Relaxed structures: Al0.1875Ga0.8125N/In0.3125Al0.6875N on Al0.1875Ga0.8125N(0001)

Each layer is strained to the substrate's lattice, and an alloy is one quasirandom cell.

Bulk In0.3125Al0.6875N, strained in its (0001) plane (11 Al, 5 In and 16 N atoms), relaxed in r2SCAN+rVV10:
32
Lattice="6.334 0 0 -3.167 5.4854 0 0 0 10.5942" pbc="T T T"
N 3.179 3.516 0.448
N -0.025 3.691 0.416
N 1.711 0.96 0.507
N 4.612 0.98 0.524
Al 3.146 1.844 1.226
In 0.008 1.842 1.31
In 1.597 4.55 1.321
In -1.606 4.564 1.382
N 3.034 1.922 3.182
N 1.587 4.426 3.447
N 0.123 1.912 3.475
N -1.591 4.565 3.534
Al 1.622 0.935 4.015
In 4.695 0.937 4.05
Al 3.153 3.628 4.057
Al 0.011 3.675 4.092
N 1.746 0.853 5.902
N 3.172 3.637 6
N 0.017 3.797 5.967
N 4.635 0.843 6.151
Al -1.567 4.582 6.599
In 0.053 1.825 6.686
Al 3.162 1.824 6.675
Al 1.588 4.556 6.671
N -1.594 4.58 8.527
N 3.146 1.825 8.561
N 1.586 4.56 8.581
N -0.002 1.812 8.797
Al 1.607 0.901 9.234
Al 4.711 0.908 9.224
Al 3.17 3.641 9.166
Al -0.014 3.675 9.185

A superlattice of the two layers (21 Al, 18 Ga, 9 In and 48 N atoms), relaxed in r2SCAN:
96
Lattice="6.334 0 0 -3.167 5.4854 0 0 0 31.3307" pbc="T T T"
N 1.606 0.971 0.629
N 0.006 3.617 0.648
N 3.171 3.592 0.606
N 4.75 0.956 0.849
Al 0.026 1.836 1.296
Al 3.158 1.838 1.326
Ga 1.597 4.545 1.306
Ga -1.586 4.575 1.252
N 0.021 1.837 3.171
N 3.159 1.88 3.203
N 1.626 4.544 3.244
N -1.618 4.556 3.209
Ga 1.588 0.918 3.842
Ga 4.758 0.925 3.811
Ga 0 3.658 3.84
Al 3.174 3.657 3.844
N 3.174 3.66 5.729
N 1.586 0.915 5.778
N 4.755 0.919 5.759
N 0 3.659 5.779
Ga 0.001 1.829 6.413
Ga 3.173 1.835 6.4
Ga -1.586 4.571 6.414
Ga 1.592 4.574 6.399
N 3.169 1.829 8.341
N 1.585 4.574 8.348
N 0 1.828 8.353
N -1.583 4.573 8.359
Ga 1.585 0.919 8.996
Ga 4.75 0.917 8.996
Ga 0.003 3.657 8.997
Ga 3.166 3.655 8.988
N 1.583 0.954 10.947
N 4.748 0.952 10.947
N 0.001 3.617 10.945
N 3.163 3.614 10.923
Al -0.002 1.818 11.54
Al 3.166 1.826 11.533
Ga -1.593 4.572 11.546
Ga 1.59 4.575 11.557
N -0.005 1.808 13.422
N 3.166 1.861 13.41
N -1.631 4.555 13.484
N 1.625 4.558 13.502
Ga -0.008 3.647 14.046
Ga 1.595 0.921 14.085
Ga 4.732 0.929 14.104
Al 3.169 3.629 14.079
N 3.178 3.503 15.945
N -0.017 3.649 15.931
N 1.704 0.971 16.017
N 4.625 0.988 16.058
Al 3.146 1.845 16.728
In 1.599 4.542 16.799
In -1.602 4.558 16.846
In 0.015 1.828 16.854
N 3.029 1.916 18.672
N 1.585 4.416 18.927
N 0.121 1.905 18.996
N -1.593 4.559 19.007
Al 1.623 0.924 19.499
In 4.687 0.924 19.527
Al 3.152 3.625 19.532
Al 0.008 3.675 19.571
N 1.748 0.848 21.378
N 0.015 3.799 21.442
N 3.171 3.636 21.467
N 4.633 0.84 21.624
In 0.052 1.824 22.14
Al 3.162 1.825 22.135
Al -1.57 4.58 22.063
Al 1.588 4.554 22.133
N 3.143 1.83 24.015
N -1.599 4.581 23.982
N 1.586 4.56 24.036
N -0.005 1.814 24.248
Al 3.168 3.644 24.618
Al -0.017 3.679 24.625
Al 1.606 0.903 24.674
Al 4.705 0.909 24.663
N -0.03 3.703 26.445
N 1.714 0.962 26.532
N 3.179 3.523 26.495
N 4.601 0.981 26.551
In 0.003 1.843 27.301
Al 3.142 1.846 27.254
In 1.589 4.557 27.349
In -1.603 4.575 27.415
N 3.027 1.92 29.204
N 0.117 1.915 29.446
N 1.575 4.438 29.478
N -1.587 4.583 29.569
Al 1.598 0.959 30.04
Al 3.15 3.632 30.041
In 4.704 0.955 30.065
Al 0.006 3.655 30.097

A superlattice of the two layers (21 Al, 20 Ga, 7 In and 48 N atoms), relaxed in r2SCAN:
96
Lattice="6.334 0 0 -3.167 5.4854 0 0 0 31.3307" pbc="T T T"
N 3.147 1.875 0.611
N 1.614 4.537 0.599
N -1.622 4.559 0.556
N 0 1.831 0.806
Al 3.168 3.663 1.243
Ga 1.6 0.896 1.306
Ga 4.72 0.897 1.279
Ga -0.01 3.688 1.296
N 1.594 0.905 3.248
N 4.737 0.907 3.232
N -0.004 3.674 3.244
N 3.172 3.662 3.155
Ga -0.003 1.828 3.855
Ga 3.169 1.841 3.871
Ga -1.594 4.567 3.89
Ga 1.594 4.569 3.875
N 0.001 1.827 5.816
N 3.169 1.833 5.823
N -1.586 4.572 5.842
N 1.59 4.572 5.832
Ga 1.585 0.921 6.482
Ga 4.753 0.919 6.481
Ga 0.004 3.653 6.474
Ga 3.167 3.653 6.487
N 4.752 0.954 8.448
N 0.006 3.617 8.43
N 3.169 3.615 8.433
N 1.59 0.956 8.45
Al 0.003 1.825 9.044
Al 3.173 1.827 9.055
Ga -1.58 4.57 9.053
Ga 1.588 4.572 9.062
N 0.003 1.825 10.935
N 3.175 1.865 10.956
N -1.611 4.55 11
N 1.621 4.554 11.016
Ga 1.589 0.915 11.605
Ga 4.757 0.921 11.63
Ga 0.001 3.649 11.617
Al 3.176 3.65 11.602
N 3.183 3.657 13.489
N 1.59 0.906 13.555
N 4.762 0.917 13.601
N -0.001 3.656 13.562
Ga 0.029 1.838 14.223
Ga 3.157 1.851 14.194
Ga 1.603 4.543 14.189
Ga -1.589 4.563 14.218
N 3.048 1.913 16.13
N 1.601 4.417 16.127
N 0.135 1.901 16.178
N -1.586 4.563 16.202
Al 1.61 0.911 16.779
In 4.741 0.902 16.812
Al 0.017 3.673 16.785
Al 3.163 3.651 16.814
N 1.72 0.841 18.667
N 0.012 3.799 18.682
N 3.167 3.653 18.757
N 4.633 0.839 18.915
In 0.041 1.837 19.44
Al 3.151 1.823 19.406
Al -1.57 4.577 19.354
Al 1.579 4.554 19.423
N 3.139 1.824 21.305
N -1.594 4.573 21.286
N 1.577 4.554 21.336
N -0.007 1.81 21.553
Al 3.164 3.637 21.913
Al -0.018 3.67 21.944
Al 1.603 0.899 21.98
Al 4.702 0.906 21.967
N 3.175 3.516 23.796
N -0.029 3.689 23.77
N 1.708 0.961 23.853
N 4.606 0.981 23.869
Al 3.142 1.845 24.573
In 0.003 1.838 24.655
In -1.611 4.566 24.727
In 1.593 4.552 24.666
N 3.032 1.925 26.538
N 0.12 1.915 26.83
N 1.586 4.431 26.8
N -1.595 4.571 26.887
Al 1.619 0.94 27.371
In 4.692 0.94 27.408
Al 3.15 3.633 27.408
Al 0.008 3.681 27.439
N 1.743 0.861 29.27
N 0.013 3.808 29.316
N 3.17 3.642 29.354
N 4.629 0.849 29.518
Al -1.569 4.585 29.949
In 0.047 1.842 30.035
Al 3.159 1.835 30.039
Al 1.585 4.557 30.018
